Relaxed crystal structures

ZrNb4N6 (P6322), no spin, relaxed in r2SCAN:
{"group": "P6_322", "cell": {"a": 5.262, "c": 10.475}, "sites": [["Nb", "6g", 0.3238, 0, 0], ["Nb", "2c", "1/3", "2/3", 0.25], ["Zr", "2d", "1/3", "2/3", 0.75], ["N", "12i", 0.6525, -0.0078, 0.1261]]}

ScNbN2 (P63/mmc), no spin, relaxed in r2SCAN:
{"group": "P6_3/mmc", "cell": {"a": 3.068, "c": 10.592}, "sites": [["Sc", "2a", 0, 0, 0], ["Nb", "2d", "1/3", "2/3", 0.75], ["N", "4f", "1/3", "2/3", 0.1234]]}

ScCr2Nb3N6 (P63/mcm), relaxed in r2SCAN:
{"group": "P6_3/mcm", "cell": {"a": 5.191, "c": 10.439}, "sites": [["Nb", "6g", 0.3325, 0, 0.25], ["Cr", "4d", "1/3", "2/3", 0], ["Sc", "2b", 0, 0, 0], ["N", "12k", 0.6547, 0, 0.1186]]}

Nb4ZnSi7 (C2), relaxed in r2SCAN:
{"group": "C2", "cell": {"a": 8.7, "b": 8.363, "c": 4.865, "beta": 89.71}, "sites": [["Nb", "2a", 0, 0, 0], ["Nb", "2b", 0, 0.5125, 0.5], ["Nb", "4c", 0.2565, 0.2545, 0.255], ["Zn", "2a", 0, 0.342, 0], ["Si", "2a", 0, 0.6567, 0], ["Si", "2b", 0, 0.8533, 0.5], ["Si", "2b", 0, 0.1721, 0.5], ["Si", "4c", 0.2506, 0.5985, 0.2469], ["Si", "4c", 0.2515, 0.9113, 0.2472]]}

Nb4ReZnSi9 (C2), relaxed in r2SCAN:
{"group": "C2", "cell": {"a": 23.767, "b": 8.256, "c": 6.564, "beta": 90.04}, "sites": [["Re", "2a", 0, 0.5, 0], ["Nb", "4c", 0.2006, 0.4831, -0.0122], ["Nb", "4c", 0.399, 0.4833, 0.0019], ["Zn", "2a", 0, 0.1568, 0], ["Si", "2a", 0, 0.8253, 0], ["Si", "4c", 0.2002, 0.1437, 0.002], ["Si", "4c", 0.1995, 0.8258, 0.0058], ["Si", "4c", 0.399, 0.143, -0.0017], ["Si", "4c", 0.4028, 0.8246, -0.0058], ["Nb", "4c", 0.0507, 0.2318, 0.3439], ["Nb", "4c", 0.2518, 0.229, 0.3321], ["Nb", "4c", 0.4507, 0.2334, 0.3338], ["Re", "4c", 0.6481, 0.2414, 0.3334], ["Nb", "4c", 0.8511, 0.2313, 0.3255], ["Si", "4c", 0.0486, 0.9061, 0.3316], ["Si", "4c", 0.2479, 0.9005, 0.3396], ["Si", "4c", 0.4476, 0.9062, 0.3278], ["Zn", "4c", 0.6502, 0.9047, 0.3306], ["Si", "4c", 0.8472, 0.9033, 0.3378], ["Si", "4c", 0.152, 0.0695, 0.3333], ["Si", "4c", 0.354, 0.0634, 0.3434], ["Si", "4c", 0.5533, 0.0609, 0.3331], ["Si", "4c", 0.7502, 0.0587, 0.3306], ["Si", "4c", 0.9538, 0.0618, 0.3284]]}

Nb2CrZnB4 (Pmmm), relaxed in r2SCAN:
{"group": "Pmmm", "cell": {"a": 3.264, "b": 3.05, "c": 8.356}, "sites": [["Cr", "1a", 0, 0, 0], ["Nb", "2r", 0, 0.5, 0.3028], ["Zn", "1d", 0.5, 0, 0.5], ["B", "2t", 0.5, 0.5, 0.1035], ["B", "2s", 0.5, 0, 0.2085]]}

ZnSc3HfNb5N10 (C2221), relaxed in r2SCAN:
{"group": "C222_1", "cell": {"a": 15.287, "b": 5.299, "c": 10.625}, "sites": [["Sc", "4a", -0.0032, 0, 0], ["Sc", "4a", 0.2037, 0, 0], ["Zn", "4a", 0.3967, 0, 0], ["Hf", "4a", 0.5975, 0, 0], ["Sc", "4a", 0.8031, 0, 0], ["Nb", "4b", 0, 0.3326, 0.25], ["Nb", "8c", 0.2, 0.3334, 0.2507], ["Nb", "8c", 0.3998, 0.3337, 0.2499], ["N", "8c", -0.0002, 0.6656, 0.1232], ["N", "8c", 0.1999, 0.6656, 0.1219], ["N", "8c", 0.4, 0.6676, 0.1247], ["N", "8c", 0.5998, 0.6673, 0.1219], ["N", "8c", 0.8005, 0.6674, 0.1247]]}
